Relaxed surfaces of SrUO4 (R-3m)

Miller indices refer to the conventional cell with roughly a = 3.9 Å, c = 18.6 Å. A slab's termination, or an adsorbate's site, needn't be the most stable one. Unless it was free, the lattice is the bulk crystal's, which may come from another functional.

A (01-12) slab (20 O, 5 Sr and 5 U atoms), relaxed in r2SCAN+rVV10:
30
Lattice="3.9078 0 0 0 6.5623 0 0 0 29.9123" pbc="T T F"
O 0 1.758 7.73
O 1.954 5.81 7.847
Sr 0 4.285 8.509
U 1.954 1.004 8.649
O 1.954 2.873 9.271
O 0 0.095 9.532
O 1.954 0.68 10.894
O 0 4.51 11.06
Sr 1.954 3.09 11.777
U 0 6.354 11.775
O 0 1.641 12.462
O 1.954 5.503 12.657
O 0 6.033 14.063
O 1.954 3.343 14.281
Sr 0 1.908 14.956
U 1.954 5.189 14.956
O 1.954 0.473 15.631
O 0 4.345 15.849
O 1.954 4.876 17.256
O 0 2.175 17.45
Sr 1.954 0.726 18.135
U 0 4.024 18.137
O 0 5.869 18.852
O 1.954 3.136 19.018
O 0 3.721 20.38
O 1.954 0.944 20.641
U 1.954 2.812 21.263
Sr 0 6.094 21.403
O 1.954 4.568 22.066
O 0 2.058 22.182

A (01-12) slab (28 O, 7 Sr and 7 U atoms), relaxed in r2SCAN+rVV10 with the first 10 atoms held:
42
Lattice="3.9078 0 0 0 6.5623 0 0 0 36.2682" pbc="T T F"
O 1.954 0.476 15.633
O 0 4.339 15.846
O 1.954 4.876 17.244
O 0 2.176 17.457
Sr 1.954 0.745 18.134
U 0 4.026 18.134
O 0 5.875 18.811
O 1.954 3.176 19.024
O 0 3.712 20.422
O 1.954 1.013 20.635
O 0 1.757 7.73
O 1.954 5.809 7.848
Sr 0 4.284 8.509
U 1.954 1.003 8.649
O 1.954 2.872 9.271
O 0 0.095 9.533
O 1.954 0.68 10.895
O 0 4.51 11.06
Sr 1.954 3.091 11.777
U 0 6.354 11.776
O 0 1.641 12.462
O 1.954 5.503 12.657
O 0 6.035 14.064
O 1.954 3.343 14.28
Sr 0 1.908 14.954
U 1.954 5.19 14.956
U 1.954 2.862 21.312
Sr 0 6.143 21.314
O 1.954 4.708 21.988
O 0 2.017 22.204
O 1.954 2.548 23.611
O 0 6.41 23.807
U 0 1.697 24.493
Sr 1.954 4.961 24.491
O 0 3.541 25.208
O 1.954 0.809 25.373
O 0 1.394 26.735
O 1.954 5.18 26.997
U 1.954 0.486 27.619
Sr 0 3.768 27.759
O 1.954 2.242 28.42
O 0 6.295 28.538
